Relaxed structures from a DFT study of interstitial Ni in GaN (P63mc)

They can include metastable forms and reference structures, such as a clean host or a free molecule. Learned potentials proposed many of the starting structures, and made any amorphous part.

A periodic cell (Ga150N150Ni, charge +2, net moment 2 μB), relaxed in r2SCAN:
301
Lattice="15.919 0 0 -7.9595 13.7863 0 0 0 15.5531" pbc="T T T"
Ga -0.018 1.848 0.019
Ga 6.383 1.848 0.019
Ga 9.556 1.843 0
Ga 12.728 1.843 0
Ga -1.601 4.598 0
Ga 1.561 4.641 0
Ga 4.804 4.641 0
Ga 7.965 4.598 0
Ga 11.142 4.596 0.001
Ga -3.187 7.346 0
Ga 9.552 7.346 0
Ga -0.003 7.352 0
Ga 6.368 7.352 0
Ga -4.777 10.091 0.019
Ga -1.569 10.062 0
Ga 7.934 10.062 0
Ga 0.052 12.87 0
Ga 3.182 12.869 0
Ga 6.313 12.87 0
Ni 3.182 0 0.897
N 3.182 1.801 1.93
N 1.591 4.589 1.95
N 4.774 4.589 1.95
N 3.182 7.351 1.95
N -1.599 10.113 1.95
N 1.589 10.111 1.95
N 4.776 10.111 1.95
N 7.964 10.113 1.95
N -6.337 12.886 1.93
N -3.217 12.886 1.93
N -0.007 12.871 1.95
N 6.372 12.87 1.95
N 9.554 1.84 1.952
N 12.73 1.84 1.952
N -0.022 1.85 1.965
N 6.387 1.85 1.965
N -1.596 4.598 1.952
N 7.961 4.598 1.952
N 11.142 4.596 1.953
N -3.185 7.349 1.952
N 9.55 7.349 1.952
N -0.002 7.352 1.953
N 6.367 7.352 1.953
N -4.777 10.086 1.965
N 3.182 12.869 1.953
Ga 7.98 0.922 2.605
Ga 11.142 0.92 2.596
Ga 14.304 0.922 2.605
Ga -0.015 3.694 2.605
Ga 3.182 3.701 2.6
Ga 6.38 3.694 2.605
Ga 9.554 3.679 2.597
Ga 12.73 3.679 2.596
Ga -1.594 6.433 2.596
Ga 1.591 6.441 2.597
Ga 4.773 6.441 2.597
Ga 7.959 6.433 2.596
Ga 11.142 6.43 2.596
Ga -3.176 9.171 2.605
Ga 0.005 9.188 2.597
Ga 3.182 9.191 2.592
Ga 6.36 9.188 2.597
Ga 9.541 9.171 2.605
Ga -1.572 11.936 2.6
Ga 1.596 11.944 2.597
Ga 4.769 11.944 2.597
Ga 7.937 11.936 2.6
Ga 1.516 0.963 2.67
Ga 4.849 0.962 2.67
Ga -4.777 11.862 2.67
N 11.142 0.92 4.546
N 3.182 3.668 4.539
N 9.55 3.676 4.547
N 12.734 3.676 4.547
N -1.594 6.434 4.546
N 1.591 6.431 4.545
N 4.774 6.431 4.545
N 7.958 6.434 4.546
N 11.142 6.434 4.547
N -0.003 9.193 4.545
N 3.182 9.191 4.541
N 6.368 9.193 4.545
N 1.588 11.949 4.545
N 4.777 11.949 4.545
N -1.601 11.953 4.539
N 7.966 11.953 4.539
N 1.586 0.922 4.58
N 4.778 0.922 4.58
N 7.959 0.92 4.552
N 14.325 0.92 4.552
N -0.002 3.677 4.552
N 6.367 3.677 4.552
N -3.185 9.191 4.552
N 9.55 9.191 4.552
N -4.777 11.944 4.58
Ga -0.019 1.848 5.212
Ga 3.182 1.845 5.214
Ga 6.383 1.848 5.212
Ga 9.555 1.841 5.191
Ga 12.729 1.841 5.191
Ga -1.598 4.599 5.191
Ga 1.588 4.598 5.192
Ga 4.777 4.598 5.192
Ga 7.963 4.599 5.191
Ga 11.142 4.596 5.188
Ga -3.185 7.347 5.191
Ga 9.55 7.347 5.191
Ga -0.003 7.352 5.186
Ga 3.182 7.355 5.185
Ga 6.368 7.352 5.186
Ga -4.777 10.09 5.212
Ga -1.593 10.107 5.192
Ga 1.592 10.109 5.185
Ga 4.773 10.109 5.185
Ga 7.958 10.107 5.192
Ga -6.375 12.864 5.214
Ga -3.179 12.864 5.214
Ga 0.002 12.869 5.192
Ga 3.182 12.869 5.186
Ga 6.363 12.869 5.192
N 9.55 1.839 7.141
N 12.734 1.839 7.141
N -1.594 4.595 7.141
N 1.592 4.593 7.141
N 4.773 4.593 7.141
N 7.959 4.595 7.141
N 11.142 4.596 7.139
N -3.186 7.353 7.141
N -0.002 7.352 7.135
N 3.182 7.353 7.134
N 6.367 7.352 7.135
N 9.55 7.353 7.141
N -1.595 10.112 7.141
N 1.591 10.11 7.134
N 4.774 10.11 7.134
N 7.959 10.112 7.141
N -0.004 12.867 7.141
N 3.182 12.869 7.135
N 6.369 12.867 7.141
N -0.002 1.839 7.153
N 3.182 1.838 7.156
N 6.367 1.839 7.153
N -4.777 10.11 7.153
N -6.369 12.868 7.155
N -3.186 12.868 7.156
Ga 1.588 0.921 7.793
Ga 4.777 0.921 7.793
Ga 7.963 0.92 7.783
Ga 11.142 0.919 7.778
Ga 14.321 0.92 7.783
Ga -0.004 3.68 7.783
Ga 3.182 3.681 7.787
Ga 6.369 3.68 7.783
Ga 9.552 3.677 7.78
Ga 12.732 3.677 7.78
Ga -1.593 6.434 7.778
Ga 1.591 6.437 7.773
Ga 4.774 6.437 7.773
Ga 7.958 6.434 7.778
Ga 11.142 6.432 7.78
Ga -3.183 9.187 7.783
Ga 0.002 9.19 7.773
Ga 3.182 9.191 7.774
Ga 6.363 9.19 7.773
Ga 9.548 9.187 7.783
Ga -4.777 11.945 7.793
Ga -1.589 11.946 7.787
Ga 1.593 11.946 7.773
Ga 4.772 11.946 7.773
Ga 7.954 11.946 7.787
N 1.591 0.919 9.749
N 4.773 0.919 9.749
N 7.958 0.922 9.735
N 11.142 0.92 9.731
N 14.326 0.922 9.735
N -0.004 3.675 9.735
N 3.182 3.678 9.741
N 6.369 3.675 9.735
N 9.551 3.677 9.733
N 12.733 3.677 9.732
N -1.594 6.433 9.731
N 1.59 6.437 9.724
N 4.774 6.437 9.724
N 7.959 6.433 9.731
N 11.142 6.433 9.732
N -3.188 9.19 9.735
N 0.001 9.19 9.724
N 3.182 9.191 9.726
N 6.364 9.19 9.724
N 9.553 9.19 9.735
N -4.777 11.949 9.749
N -1.592 11.948 9.741
N 1.593 11.947 9.724
N 4.772 11.947 9.724
N 7.957 11.948 9.741
Ga -0.005 1.841 10.373
Ga 3.182 1.843 10.373
Ga 6.37 1.841 10.373
Ga 9.553 1.841 10.369
Ga 12.731 1.841 10.369
Ga -1.597 4.597 10.369
Ga 1.583 4.604 10.358
Ga 4.782 4.604 10.358
Ga 7.962 4.597 10.369
Ga 11.142 4.596 10.369
Ga -3.186 7.349 10.369
Ga 9.551 7.349 10.369
Ga -0.002 7.352 10.362
Ga 3.182 7.355 10.362
Ga 6.367 7.352 10.362
Ga -4.777 10.106 10.373
Ga -1.59 10.1 10.358
Ga 1.592 10.109 10.362
Ga 4.773 10.109 10.362
Ga 7.955 10.1 10.358
Ga -6.373 12.865 10.373
Ga -3.181 12.865 10.373
Ga 0.009 12.87 10.358
Ga 3.182 12.868 10.362
Ga 6.355 12.87 10.358
N 0.003 1.836 12.338
N 3.182 1.848 12.347
N 6.362 1.836 12.338
N 9.55 1.84 12.324
N 12.734 1.84 12.324
N -1.594 4.595 12.324
N 1.578 4.606 12.311
N 4.786 4.606 12.311
N 7.959 4.595 12.324
N 11.142 4.596 12.323
N -3.186 7.353 12.324
N -0.004 7.351 12.316
N 3.182 7.353 12.317
N 6.369 7.351 12.316
N 9.551 7.353 12.324
N -4.777 10.115 12.338
N -1.59 10.095 12.311
N 1.591 10.11 12.317
N 4.774 10.11 12.317
N 7.955 10.095 12.311
N -6.377 12.863 12.347
N -3.177 12.863 12.347
N 0.014 12.873 12.311
N 3.182 12.87 12.316
N 6.351 12.873 12.311
Ga 1.59 0.92 12.95
Ga 4.775 0.92 12.95
Ga 3.182 3.721 12.904
Ga -4.777 11.947 12.95
Ga -1.555 11.926 12.904
Ga 7.92 11.926 12.904
Ga 7.965 0.92 12.958
Ga 11.142 0.919 12.957
Ga 14.319 0.92 12.958
Ga -0.005 3.682 12.958
Ga 6.37 3.682 12.958
Ga 9.552 3.678 12.959
Ga 12.732 3.678 12.959
Ga -1.593 6.434 12.957
Ga 1.588 6.444 12.951
Ga 4.777 6.444 12.951
Ga 7.958 6.434 12.957
Ga 11.142 6.431 12.959
Ga -3.182 9.185 12.958
Ga 0.006 9.183 12.951
Ga 3.182 9.191 12.954
Ga 6.358 9.183 12.951
Ga 9.547 9.185 12.958
Ga 1.601 11.945 12.952
Ga 4.764 11.945 12.951
N 7.953 0.916 14.917
N 11.142 0.919 14.913
N 14.331 0.916 14.917
N 0.004 3.673 14.917
N 6.361 3.673 14.917
N 9.55 3.676 14.914
N 12.734 3.676 14.914
N 3.182 3.796 14.867
N -1.593 6.434 14.913
N 7.958 6.434 14.913
N 11.142 6.434 14.914
N 1.587 6.452 14.907
N 4.778 6.452 14.907
N -3.186 9.197 14.917
N 0.012 9.179 14.907
N 3.182 9.191 14.908
N 6.353 9.179 14.907
N 9.55 9.197 14.917
N -1.49 11.889 14.867
N 1.608 11.943 14.907
N 4.757 11.943 14.907
N 7.855 11.889 14.867
N 1.614 0.906 14.957
N 4.75 0.905 14.957
N -4.777 11.976 14.957
Ga 3.182 2.045 15.437
Ga -6.548 12.764 15.437
Ga -3.007 12.764 15.437
Ga 3.182 7.361 15.55
Ga 1.597 10.106 15.55
Ga 4.768 10.106 15.55

A periodic cell (Ga150N150Ni, charge +1, net moment 1 μB), relaxed in r2SCAN:
301
Lattice="15.919 0 0 -7.9595 13.7863 0 0 0 15.5531" pbc="T T T"
Ga 0.001 1.837 0.001
Ga 3.182 1.837 0.001
Ga 6.364 1.83 0.006
Ga 9.551 1.807 0.031
Ga 12.737 1.83 0.006
Ga -1.587 4.595 0.006
Ga 1.591 4.595 0.002
Ga 4.769 4.595 0.006
Ga 7.949 4.582 0.026
Ga 11.153 4.582 0.026
Ga -3.151 7.372 0.043
Ga 0.007 7.355 0.005
Ga 3.176 7.355 0.005
Ga 6.333 7.372 0.043
Ga 9.551 7.37 0.016
Ga -4.772 10.118 0.008
Ga -1.587 10.115 0.004
Ga 1.591 10.11 0.002
Ga 4.769 10.115 0.004
Ga 7.955 10.118 0.008
Ga -6.368 12.87 0
Ga -3.184 12.868 0.002
Ga -0.001 12.861 0.003
Ga 3.184 12.861 0.003
Ga 6.367 12.868 0.002
N -0.001 1.838 1.951
N 3.183 1.838 1.951
N 6.367 1.837 1.955
N 9.551 1.831 1.969
N 12.734 1.837 1.955
N -1.592 4.596 1.955
N 1.591 4.596 1.952
N 4.775 4.596 1.955
N 7.958 4.594 1.966
N 11.144 4.594 1.966
N -3.177 7.357 1.976
N 0.001 7.353 1.955
N 3.181 7.353 1.955
N 6.359 7.357 1.976
N 9.551 7.354 1.959
N -4.775 10.111 1.956
N -1.591 10.111 1.954
N 1.591 10.11 1.953
N 4.773 10.111 1.954
N 7.958 10.111 1.956
N -6.368 12.868 1.951
N -3.184 12.867 1.952
N -0.001 12.865 1.953
N 3.183 12.865 1.953
N 6.366 12.867 1.952
Ga 1.591 0.92 2.592
Ga 4.773 0.918 2.593
Ga 7.954 0.913 2.599
Ga 11.147 0.913 2.599
Ga 14.329 0.918 2.593
Ga 0.002 3.675 2.593
Ga 3.181 3.675 2.593
Ga 6.361 3.673 2.599
Ga 9.551 3.671 2.602
Ga 12.74 3.673 2.599
Ga -1.584 6.431 2.602
Ga 1.591 6.433 2.595
Ga 4.766 6.431 2.602
Ga 7.957 6.435 2.6
Ga 11.145 6.435 2.6
Ga -3.181 9.2 2.601
Ga 0.001 9.192 2.595
Ga 3.182 9.192 2.595
Ga 6.363 9.2 2.601
Ga 9.551 9.197 2.597
Ga -1.593 11.949 2.594
Ga 1.591 11.946 2.594
Ga 4.775 11.949 2.594
Ga -4.777 11.952 2.592
Ga 7.959 11.952 2.592
N 1.591 0.92 4.543
N 4.774 0.919 4.543
N 7.957 0.916 4.547
N 11.145 0.916 4.547
N 14.328 0.919 4.543
N 0.001 3.676 4.544
N 3.182 3.676 4.544
N 6.364 3.675 4.548
N 9.551 3.673 4.549
N 12.738 3.675 4.548
N -1.589 6.433 4.549
N 1.591 6.433 4.546
N 4.771 6.433 4.549
N 7.958 6.434 4.549
N 11.144 6.434 4.549
N -3.182 9.194 4.548
N 0 9.191 4.546
N 3.183 9.191 4.546
N 6.365 9.194 4.548
N 9.551 9.195 4.547
N -1.593 11.948 4.545
N 1.591 11.947 4.546
N 4.775 11.948 4.545
N -4.776 11.952 4.542
N 7.959 11.952 4.542
Ga 0 1.838 5.183
Ga 3.182 1.838 5.183
Ga 6.365 1.834 5.182
Ga 9.551 1.831 5.18
Ga 12.737 1.834 5.182
Ga -1.588 4.595 5.183
Ga 1.591 4.595 5.184
Ga 4.771 4.595 5.183
Ga 7.956 4.593 5.178
Ga 11.145 4.593 5.178
Ga -3.179 7.356 5.179
Ga 0.002 7.354 5.186
Ga 3.18 7.354 5.186
Ga 6.361 7.356 5.179
Ga 9.551 7.356 5.179
Ga -4.773 10.116 5.179
Ga -1.59 10.112 5.186
Ga 1.591 10.11 5.185
Ga 4.772 10.112 5.186
Ga 7.955 10.116 5.179
Ga -6.368 12.869 5.182
Ga -3.184 12.868 5.183
Ga -0.001 12.864 5.185
Ga 3.183 12.864 5.185
Ga 6.367 12.868 5.183
N -0.001 1.839 7.136
N 3.183 1.839 7.136
N 6.366 1.833 7.134
N 9.551 1.828 7.13
N 12.735 1.833 7.134
N -1.588 4.596 7.135
N 1.591 4.595 7.136
N 4.771 4.596 7.135
N 7.956 4.591 7.132
N 11.146 4.591 7.132
N -3.177 7.357 7.13
N 0.001 7.353 7.138
N 3.181 7.353 7.138
N 6.36 7.357 7.13
N 9.551 7.359 7.135
N -4.77 10.117 7.129
N -1.591 10.111 7.138
N 1.591 10.109 7.137
N 4.773 10.111 7.138
N 7.952 10.117 7.129
N -6.368 12.869 7.135
N -3.183 12.868 7.135
N -0.001 12.864 7.137
N 3.183 12.864 7.137
N 6.366 12.868 7.135
Ga 9.551 3.665 7.749
Ga 7.95 6.435 7.746
Ga 11.152 6.435 7.746
Ga 9.551 9.212 7.744
Ga 1.591 0.92 7.773
Ga 4.773 0.918 7.773
Ga 7.957 0.914 7.771
Ga 11.144 0.914 7.771
Ga 14.329 0.918 7.773
Ga 0.002 3.675 7.774
Ga 3.181 3.675 7.774
Ga 6.358 3.67 7.758
Ga 12.744 3.67 7.758
Ga -1.589 6.434 7.772
Ga 1.591 6.433 7.774
Ga 4.771 6.434 7.772
Ga -3.183 9.194 7.771
Ga 0.001 9.191 7.775
Ga 3.182 9.191 7.775
Ga 6.365 9.194 7.771
Ga -1.593 11.948 7.774
Ga 1.591 11.946 7.774
Ga 4.776 11.948 7.774
Ga -4.775 11.954 7.772
Ga 7.958 11.954 7.772
N 1.591 0.921 9.727
N 4.773 0.919 9.726
N 7.956 0.914 9.727
N 11.145 0.914 9.727
N 14.329 0.919 9.726
N 0.001 3.676 9.728
N 3.181 3.676 9.728
N 6.35 3.665 9.714
N 9.551 3.654 9.703
N 12.752 3.665 9.714
N -1.59 6.433 9.729
N 1.591 6.432 9.727
N 4.772 6.433 9.729
N 7.945 6.439 9.702
N 11.156 6.439 9.702
N -3.185 9.193 9.728
N 0 9.191 9.729
N 3.183 9.191 9.729
N 6.367 9.193 9.728
N 9.551 9.235 9.695
N -1.594 11.948 9.727
N 1.591 11.946 9.728
N 4.776 11.948 9.727
N -4.775 11.956 9.726
N 7.957 11.956 9.726
Ga 7.937 4.572 10.302
Ga 11.164 4.572 10.302
Ga 9.551 7.412 10.259
Ga 0 1.838 10.365
Ga 3.182 1.838 10.365
Ga 6.363 1.828 10.362
Ga 9.551 1.823 10.356
Ga 12.738 1.828 10.362
Ga -1.585 4.595 10.363
Ga 1.591 4.595 10.365
Ga 4.768 4.595 10.363
Ga -3.177 7.356 10.354
Ga 0.004 7.354 10.363
Ga 3.179 7.354 10.363
Ga 6.36 7.356 10.354
Ga -4.769 10.124 10.361
Ga -1.589 10.112 10.364
Ga 1.591 10.109 10.366
Ga 4.772 10.112 10.364
Ga 7.952 10.125 10.361
Ga -6.368 12.872 10.364
Ga -3.183 12.869 10.364
Ga -0.001 12.861 10.364
Ga 3.184 12.861 10.364
Ga 6.366 12.869 10.364
Ni 9.551 5.655 11.986
N -0.001 1.838 12.319
N 3.183 1.838 12.319
N 6.364 1.824 12.318
N 9.551 1.785 12.316
N 12.738 1.824 12.318
N 7.936 4.544 12.312
N 11.165 4.544 12.312
N -1.592 4.595 12.321
N 1.591 4.596 12.32
N 4.775 4.595 12.321
N -3.132 7.376 12.318
N 0.011 7.356 12.318
N 3.171 7.356 12.318
N 6.314 7.376 12.318
N 9.551 7.472 12.275
N -4.766 10.125 12.318
N -1.585 10.114 12.319
N 1.591 10.108 12.32
N 4.767 10.114 12.319
N 7.948 10.125 12.318
N -6.368 12.871 12.319
N -3.181 12.868 12.319
N -0.002 12.855 12.318
N 3.184 12.855 12.318
N 6.364 12.868 12.319
Ga 1.591 0.921 12.959
Ga 4.768 0.913 12.961
Ga 7.945 0.89 12.963
Ga 11.156 0.89 12.963
Ga 14.334 0.913 12.961
Ga 9.551 3.534 13.05
Ga 6.335 3.643 12.969
Ga 12.767 3.643 12.969
Ga 0.005 3.672 12.96
Ga 3.177 3.672 12.96
Ga -1.552 6.431 12.966
Ga 1.591 6.432 12.961
Ga 4.735 6.431 12.966
Ga -3.171 9.219 12.966
Ga 0.004 9.193 12.961
Ga 3.179 9.193 12.961
Ga 6.353 9.219 12.966
Ga 9.551 9.26 12.972
Ga -1.593 11.948 12.96
Ga 1.591 11.942 12.961
Ga 4.775 11.948 12.96
Ga -4.773 11.963 12.961
Ga 7.956 11.963 12.961
Ga 7.78 6.476 13.087
Ga 11.322 6.476 13.087
N 1.591 0.92 14.911
N 4.774 0.919 14.913
N 7.958 0.915 14.916
N 11.144 0.915 14.916
N 14.327 0.919 14.913
N -0.001 3.676 14.912
N 3.183 3.676 14.912
N 6.366 3.674 14.915
N 12.735 3.674 14.915
N -1.589 6.434 14.918
N 1.591 6.432 14.913
N 4.771 6.434 14.918
N -3.183 9.193 14.918
N 0 9.19 14.914
N 3.183 9.19 14.914
N 6.365 9.193 14.918
N 9.551 9.198 14.917
N -1.594 11.949 14.912
N 1.591 11.947 14.913
N 4.776 11.949 14.912
N -4.776 11.95 14.913
N 7.959 11.95 14.913
N 9.551 3.66 14.956
N 7.938 6.441 14.974
N 11.164 6.441 14.974

A periodic cell (Ga150N150Ni), relaxed in r2SCAN:
301
Lattice="15.919 0 0 -7.9595 13.7863 0 0 0 15.5531" pbc="T T T"
Ga 0 1.835 0.001
Ga 3.18 1.835 0.001
Ga 6.362 1.834 0.001
Ga 9.549 1.821 0.017
Ga 12.738 1.831 0.004
Ga -1.584 4.594 0.01
Ga 1.592 4.593 0.003
Ga 4.769 4.592 0.002
Ga 7.948 4.59 0.006
Ga 11.151 4.581 0.011
Ga 0.019 7.357 0.01
Ga 3.183 7.354 0.004
Ga 6.349 7.361 0.017
Ga -4.774 10.112 0.005
Ga -1.58 10.123 0.008
Ga 1.597 10.113 0.001
Ga 7.957 10.111 -0.001
Ga -6.369 12.866 0
Ga -3.186 12.867 0.001
Ga 0 12.867 0.003
Ga 3.185 12.867 -0.001
Ga 6.367 12.866 0.002
Ga -3.122 7.386 0.071
N 9.553 7.352 1.95
N 0 1.837 1.954
N 3.182 1.837 1.953
N 6.365 1.836 1.953
N 9.551 1.832 1.963
N 12.736 1.836 1.955
N -1.589 4.597 1.96
N 1.591 4.596 1.955
N 4.772 4.594 1.953
N 7.956 4.593 1.956
N 11.145 4.593 1.959
N -3.163 7.364 1.998
N 0.007 7.356 1.96
N 3.183 7.354 1.956
N 6.361 7.355 1.962
N -4.772 10.11 1.957
N -1.586 10.115 1.958
N 1.594 10.112 1.954
N 4.775 10.112 1.951
N 7.959 10.11 1.951
N -6.368 12.867 1.952
N -3.184 12.866 1.954
N 0.001 12.867 1.955
N 3.184 12.867 1.952
N 6.367 12.866 1.954
Ga 1.591 0.918 2.593
Ga 4.773 0.918 2.593
Ga 7.956 0.917 2.595
Ga 11.145 0.916 2.595
Ga 14.328 0.917 2.593
Ga 0.002 3.674 2.595
Ga 3.182 3.674 2.593
Ga 6.363 3.674 2.591
Ga 9.549 3.674 2.592
Ga 12.738 3.674 2.596
Ga -1.575 6.431 2.611
Ga 1.596 6.433 2.597
Ga 4.771 6.432 2.595
Ga 7.958 6.434 2.588
Ga 11.147 6.435 2.59
Ga -3.177 9.206 2.609
Ga 0.005 9.194 2.599
Ga 3.185 9.192 2.594
Ga 6.365 9.195 2.593
Ga 9.551 9.191 2.59
Ga -4.777 11.95 2.593
Ga 1.593 11.949 2.594
Ga 4.775 11.948 2.592
Ga 7.959 11.948 2.591
Ga -1.591 11.952 2.596
N 1.59 0.918 4.545
N 4.773 0.918 4.544
N 7.956 0.917 4.545
N 11.144 0.917 4.544
N 14.327 0.918 4.544
N 0.001 3.674 4.546
N 3.181 3.674 4.544
N 6.362 3.673 4.541
N 9.55 3.674 4.541
N 12.738 3.675 4.545
N 1.592 6.433 4.548
N 4.771 6.432 4.543
N 7.957 6.434 4.538
N 11.145 6.435 4.542
N 0.001 9.192 4.55
N 3.183 9.192 4.546
N 6.365 9.194 4.541
N 9.551 9.193 4.541
N -1.592 11.949 4.548
N 1.592 11.949 4.546
N 4.774 11.948 4.545
N 7.958 11.95 4.542
N -4.777 11.95 4.544
N -1.585 6.432 4.555
N -3.181 9.198 4.553
Ga -0.001 1.837 5.185
Ga 3.182 1.837 5.184
Ga 6.364 1.836 5.182
Ga 9.55 1.835 5.178
Ga 12.735 1.835 5.182
Ga -1.589 4.594 5.186
Ga 1.591 4.594 5.186
Ga 4.772 4.594 5.182
Ga 7.955 4.593 5.171
Ga 11.143 4.594 5.176
Ga -3.18 7.356 5.178
Ga 0.004 7.354 5.191
Ga 3.183 7.354 5.185
Ga 6.362 7.355 5.174
Ga 9.549 7.354 5.174
Ga -4.776 10.113 5.182
Ga -1.589 10.113 5.191
Ga 1.593 10.111 5.187
Ga 4.775 10.111 5.185
Ga 7.956 10.112 5.178
Ga -6.369 12.867 5.184
Ga -3.186 12.867 5.185
Ga 0 12.867 5.186
Ga 3.184 12.867 5.186
Ga 6.367 12.867 5.183
N -0.002 1.838 7.137
N 3.181 1.837 7.136
N 6.363 1.834 7.133
N 9.549 1.83 7.127
N 12.734 1.834 7.132
N -1.589 4.597 7.134
N 1.59 4.595 7.137
N 4.769 4.595 7.132
N 7.951 4.59 7.118
N 11.142 4.592 7.126
N -3.177 7.358 7.126
N 0.001 7.355 7.142
N 3.18 7.354 7.136
N 6.355 7.357 7.122
N 9.545 7.355 7.123
N -4.773 10.113 7.13
N -1.591 10.112 7.141
N 1.592 10.111 7.138
N 4.773 10.111 7.137
N 7.953 10.113 7.127
N -6.37 12.866 7.136
N -3.186 12.866 7.137
N -0.001 12.866 7.137
N 3.183 12.867 7.138
N 6.365 12.867 7.135
Ga 7.945 6.43 7.746
Ga 11.146 6.438 7.75
Ga 1.589 0.917 7.775
Ga 4.772 0.918 7.775
Ga 7.956 0.918 7.773
Ga 11.141 0.92 7.775
Ga 14.325 0.918 7.775
Ga -0.001 3.675 7.777
Ga 3.18 3.675 7.775
Ga 6.36 3.673 7.767
Ga 9.543 3.671 7.753
Ga 12.738 3.673 7.761
Ga -1.592 6.434 7.775
Ga 1.591 6.432 7.776
Ga 4.771 6.433 7.771
Ga -3.184 9.192 7.774
Ga 0.001 9.193 7.778
Ga 3.183 9.191 7.776
Ga 6.366 9.19 7.773
Ga 9.549 9.2 7.755
Ga -4.778 11.948 7.776
Ga -1.594 11.95 7.776
Ga 1.591 11.949 7.777
Ga 4.774 11.948 7.776
Ga 7.956 11.948 7.774
N 1.588 0.917 9.728
N 4.769 0.916 9.727
N 7.952 0.915 9.725
N 11.141 0.92 9.729
N 14.325 0.918 9.726
N -0.001 3.675 9.73
N 3.177 3.672 9.727
N 6.351 3.668 9.716
N 9.536 3.659 9.695
N 12.749 3.669 9.707
N -1.589 6.434 9.73
N 1.59 6.431 9.727
N 4.763 6.43 9.723
N 7.925 6.428 9.683
N 11.154 6.447 9.692
N -3.182 9.194 9.73
N 0.001 9.193 9.731
N 3.182 9.191 9.729
N 6.365 9.191 9.727
N 9.549 9.217 9.696
N -4.778 11.949 9.729
N -1.595 11.949 9.728
N 1.59 11.949 9.729
N 4.773 11.949 9.728
N 7.955 11.951 9.725
Ga 7.946 4.591 10.342
Ga 11.146 4.575 10.318
Ga 9.516 7.377 10.305
Ga -0.003 1.836 10.366
Ga 3.179 1.835 10.365
Ga 6.361 1.835 10.364
Ga 9.544 1.836 10.363
Ga 12.735 1.838 10.367
Ga -1.593 4.595 10.365
Ga 1.589 4.594 10.367
Ga 4.768 4.593 10.363
Ga 6.356 7.349 10.362
Ga -3.186 7.353 10.358
Ga 0.003 7.354 10.364
Ga 3.179 7.353 10.365
Ga -4.778 10.109 10.363
Ga -1.59 10.113 10.366
Ga 1.593 10.112 10.368
Ga 4.774 10.111 10.366
Ga 7.956 10.112 10.368
Ga -6.372 12.865 10.366
Ga -3.187 12.866 10.367
Ga -0.003 12.866 10.366
Ga 3.182 12.868 10.367
Ga 6.365 12.868 10.366
Ni 9.83 5.71 12.105
N 9.3 7.501 12.238
N 0 1.834 12.321
N 3.176 1.833 12.32
N 6.35 1.82 12.319
N 9.528 1.789 12.318
N 12.75 1.811 12.321
N 11.176 4.391 12.278
N -1.581 4.597 12.324
N 1.587 4.594 12.321
N 4.748 4.59 12.319
N 7.893 4.563 12.304
N -3.058 7.414 12.321
N 0.032 7.363 12.318
N 3.166 7.358 12.317
N 6.282 7.363 12.315
N -4.77 10.11 12.321
N -1.573 10.129 12.32
N 1.595 10.115 12.321
N 4.767 10.117 12.319
N 7.939 10.143 12.321
N -6.37 12.867 12.32
N -3.188 12.862 12.321
N -0.003 12.858 12.319
N 3.182 12.864 12.32
N 6.363 12.868 12.319
Ga 1.589 0.915 12.96
Ga 4.762 0.91 12.96
Ga 7.938 0.898 12.961
Ga 11.145 0.912 12.957
Ga 14.333 0.907 12.962
Ga 9.515 3.58 13.012
Ga 12.769 3.637 12.97
Ga 0.006 3.668 12.961
Ga 3.17 3.667 12.96
Ga 6.326 3.654 12.958
Ga -1.516 6.431 12.972
Ga 1.6 6.431 12.962
Ga 4.732 6.427 12.963
Ga 7.825 6.461 13.011
Ga -3.156 9.242 12.972
Ga 0.01 9.198 12.962
Ga 3.182 9.193 12.959
Ga 6.358 9.2 12.953
Ga 9.531 9.225 12.961
Ga -4.781 11.95 12.959
Ga 1.592 11.95 12.959
Ga 4.773 11.95 12.958
Ga -1.59 11.957 12.961
Ga 7.951 11.96 12.961
Ga 11.434 6.524 13.139
N 1.59 0.917 14.913
N 4.77 0.916 14.914
N 7.955 0.917 14.916
N 11.143 0.92 14.914
N 14.329 0.916 14.916
N 0.001 3.674 14.915
N 3.179 3.672 14.914
N 6.359 3.671 14.913
N 9.546 3.664 14.945
N 12.745 3.672 14.923
N -1.573 6.436 14.926
N 1.597 6.431 14.916
N 4.768 6.43 14.918
N 7.941 6.436 14.944
N -3.172 9.201 14.925
N 0.005 9.193 14.917
N 3.184 9.191 14.914
N 6.366 9.191 14.911
N 9.555 9.194 14.916
N -4.777 11.947 14.914
N 4.776 11.949 14.912
N 7.959 11.95 14.916
N -1.591 11.954 14.915
N 1.592 11.95 14.914
N 11.208 6.458 15.019
Ga 9.549 7.358 15.548
Ga 4.775 10.112 15.551
